Relaxed point defects in VNaLi2O4 (I-42m)

Each is one defect in a periodic cell, named by the atoms that it adds and removes. Nearby atoms may have rearranged, and its site needn't be the most stable one. Unless it was free, the lattice is the bulk crystal's, which may come from another functional.

One O vacancy (Li16Na8O31V8), relaxed in r2SCAN+U:
63
Lattice="-9.9599 0 0 0 -9.9599 0 4.9799 4.9799 7.2726" pbc="T T T"
V -4.955 -4.923 0.049
V 0.025 -4.767 0.047
V -4.955 0.022 0.048
V 0.023 -0.015 0.046
O 0.038 -8.255 0.056
Na -7.562 -7.417 0.114
Na -2.437 -2.391 0.288
O -3.933 -8.925 0.983
O -5.976 -5.919 0.998
O -1.014 -5.738 1
O -8.932 -3.793 1.049
O -5.947 -1.009 1.003
O -3.99 -3.923 1.055
O -0.923 -0.891 1.191
Li -0.149 -7.312 1.699
Li -4.947 -7.434 1.807
Li -7.444 -4.88 1.832
Li -2.496 -4.892 1.875
Li -4.983 -2.443 1.896
Li -7.369 -0.182 1.919
Li -2.447 0.102 1.897
Li 0.084 -2.351 1.96
O 1.453 -6.506 2.515
O -6.52 1.446 2.559
O -3.462 -6.41 2.682
O -1.473 -3.399 2.714
O -3.471 -1.396 2.714
O -1.45 1.595 2.727
O -6.44 -3.437 2.808
O 1.553 -1.437 2.953
V -7.492 -7.466 3.518
Na -4.908 -4.925 3.645
Na 0.029 -4.928 3.583
V -2.462 -7.376 3.684
V -2.468 -2.396 3.685
Na -0.023 0.056 3.731
Na -4.96 0.049 3.8
V 2.561 -2.486 3.854
O -6.481 -6.42 4.42
O -3.48 -3.386 4.641
O 1.511 1.543 4.564
O -1.459 -6.377 4.656
O -1.469 -1.43 4.689
O -3.456 1.58 4.656
O 1.589 -3.534 4.811
O -6.383 -1.532 4.861
Li -5.012 2.628 5.409
Li 2.444 -5.16 5.454
Li -2.484 -4.878 5.471
Li -2.433 0.089 5.496
Li 2.512 0.098 5.539
Li 0.053 2.538 5.473
Li 0.017 -2.454 5.564
Li -4.779 -2.339 5.677
O -4.008 4.09 6.175
O -0.939 1.057 6.314
O 4.003 1.186 6.317
O -0.997 -3.946 6.384
O 1.045 -0.941 6.372
O -3.918 -0.757 6.366
O 1.017 3.972 6.366
Na -2.494 2.59 7.077
Na 2.635 -2.439 7.258
